Relaxed structures: Fm-3m TiN(100) on R-3m RbLuSe2(10-14)

12 cells of TiN(100) on 3 of RbLuSe2(10-14), with [011] along [20-2-1]; the film is strained by +3.0% and +2.5% in the plane and −0.9% along its normal. The learned potential PET-MAD placed the film on the substrate, for up to three pairs of terminations. DFT then relaxed up to 6 Å on each side of the interface, with the rest of the substrate held and the rest of the film rigid, and the same atoms of each slab alone.

The strained slab of Fm-3m TiN(100) alone (72 N and 72 Ti atoms), relaxed in r2SCAN+rVV10:
144
Lattice="0 9.2073 0 -12.3329 0 0 0 0 24" pbc="T T F"
N -10.781 1.543 6.746
N -7.698 1.543 6.747
N -4.615 1.543 6.747
N -1.532 1.543 6.747
N -10.781 4.612 6.747
N -7.698 4.612 6.747
N -4.615 4.612 6.747
N -1.532 4.612 6.747
N -10.782 7.681 6.747
N -7.698 7.681 6.747
N -4.615 7.681 6.746
N -1.532 7.681 6.747
Ti -12.323 0.007 6.896
Ti -9.24 0.009 6.896
Ti -6.157 0.008 6.896
Ti -3.074 0.008 6.896
Ti -12.323 3.077 6.896
Ti -9.24 3.078 6.896
Ti -6.157 3.077 6.896
Ti -3.074 3.078 6.896
Ti -12.324 6.146 6.897
Ti -9.241 6.146 6.896
Ti -6.157 6.147 6.896
Ti -3.074 6.146 6.896
N -12.323 0.008 8.853
N -9.24 0.009 8.853
N -6.157 0.008 8.852
N -3.074 0.008 8.853
Ti -10.782 1.543 8.883
Ti -7.699 1.543 8.883
Ti -4.615 1.543 8.883
Ti -1.533 1.543 8.883
N -12.323 3.078 8.853
N -9.24 3.077 8.853
N -6.157 3.078 8.853
N -3.074 3.077 8.853
Ti -10.781 4.612 8.883
Ti -7.699 4.612 8.883
Ti -4.615 4.612 8.883
Ti -1.533 4.612 8.883
N -12.323 6.146 8.853
N -9.24 6.147 8.853
N -6.157 6.147 8.853
N -3.074 6.147 8.853
Ti -10.781 7.681 8.883
Ti -7.699 7.681 8.883
Ti -4.615 7.681 8.883
Ti -1.532 7.681 8.883
Ti -12.323 0.009 10.94
Ti -9.24 0.009 10.939
Ti -6.157 0.008 10.939
Ti -3.074 0.009 10.939
Ti -12.323 3.077 10.94
Ti -9.24 3.078 10.94
Ti -6.157 3.077 10.939
Ti -3.074 3.078 10.94
Ti -12.324 6.147 10.94
Ti -9.24 6.147 10.939
Ti -6.157 6.147 10.94
Ti -3.074 6.147 10.939
N -10.781 1.543 10.977
N -7.699 1.543 10.977
N -4.615 1.543 10.977
N -1.532 1.543 10.977
N -10.782 4.612 10.977
N -7.698 4.612 10.977
N -4.616 4.612 10.977
N -1.531 4.612 10.977
N -10.782 7.681 10.977
N -7.698 7.681 10.977
N -4.615 7.681 10.977
N -1.532 7.681 10.977
N -12.321 0.009 13.035
N -9.238 0.009 13.035
N -6.155 0.009 13.035
N -3.072 0.009 13.035
N -12.321 3.078 13.035
N -9.238 3.078 13.035
N -6.155 3.078 13.035
N -3.072 3.078 13.035
N -12.321 6.147 13.035
N -9.238 6.147 13.035
N -6.155 6.147 13.035
N -3.072 6.147 13.035
Ti -10.783 1.544 13.058
Ti -7.7 1.544 13.058
Ti -4.617 1.544 13.058
Ti -1.534 1.544 13.058
Ti -10.783 4.613 13.058
Ti -7.7 4.613 13.058
Ti -4.617 4.613 13.058
Ti -1.534 4.613 13.058
Ti -10.783 7.682 13.058
Ti -7.7 7.682 13.058
Ti -4.617 7.682 13.058
Ti -1.534 7.682 13.058
Ti -12.323 0.008 15.123
Ti -9.24 0.008 15.123
Ti -6.156 0.008 15.123
Ti -3.073 0.008 15.123
N -10.78 1.543 15.143
N -7.696 1.543 15.143
N -4.613 1.543 15.143
N -1.53 1.543 15.143
Ti -12.323 3.077 15.123
Ti -9.24 3.077 15.123
Ti -6.156 3.077 15.123
Ti -3.073 3.077 15.123
N -10.78 4.612 15.143
N -7.696 4.612 15.143
N -4.613 4.612 15.143
N -1.53 4.612 15.143
Ti -12.323 6.146 15.123
Ti -9.24 6.146 15.123
Ti -6.156 6.146 15.123
Ti -3.073 6.146 15.123
N -10.78 7.681 15.143
N -7.696 7.681 15.143
N -4.613 7.681 15.143
N -1.53 7.681 15.143
Ti -10.779 1.542 17.097
Ti -7.696 1.542 17.097
Ti -4.613 1.542 17.097
Ti -1.53 1.542 17.097
Ti -10.779 4.611 17.097
Ti -7.696 4.611 17.097
Ti -4.613 4.611 17.097
Ti -1.53 4.611 17.097
Ti -10.779 7.68 17.097
Ti -7.696 7.68 17.097
Ti -4.613 7.68 17.097
Ti -1.53 7.68 17.097
N -12.319 0.009 17.253
N -9.236 0.009 17.253
N -6.152 0.009 17.253
N -3.069 0.009 17.253
N -12.319 3.078 17.253
N -9.236 3.078 17.253
N -6.152 3.078 17.253
N -3.069 3.078 17.253
N -12.319 6.147 17.253
N -9.236 6.147 17.253
N -6.152 6.147 17.253
N -3.069 6.147 17.253
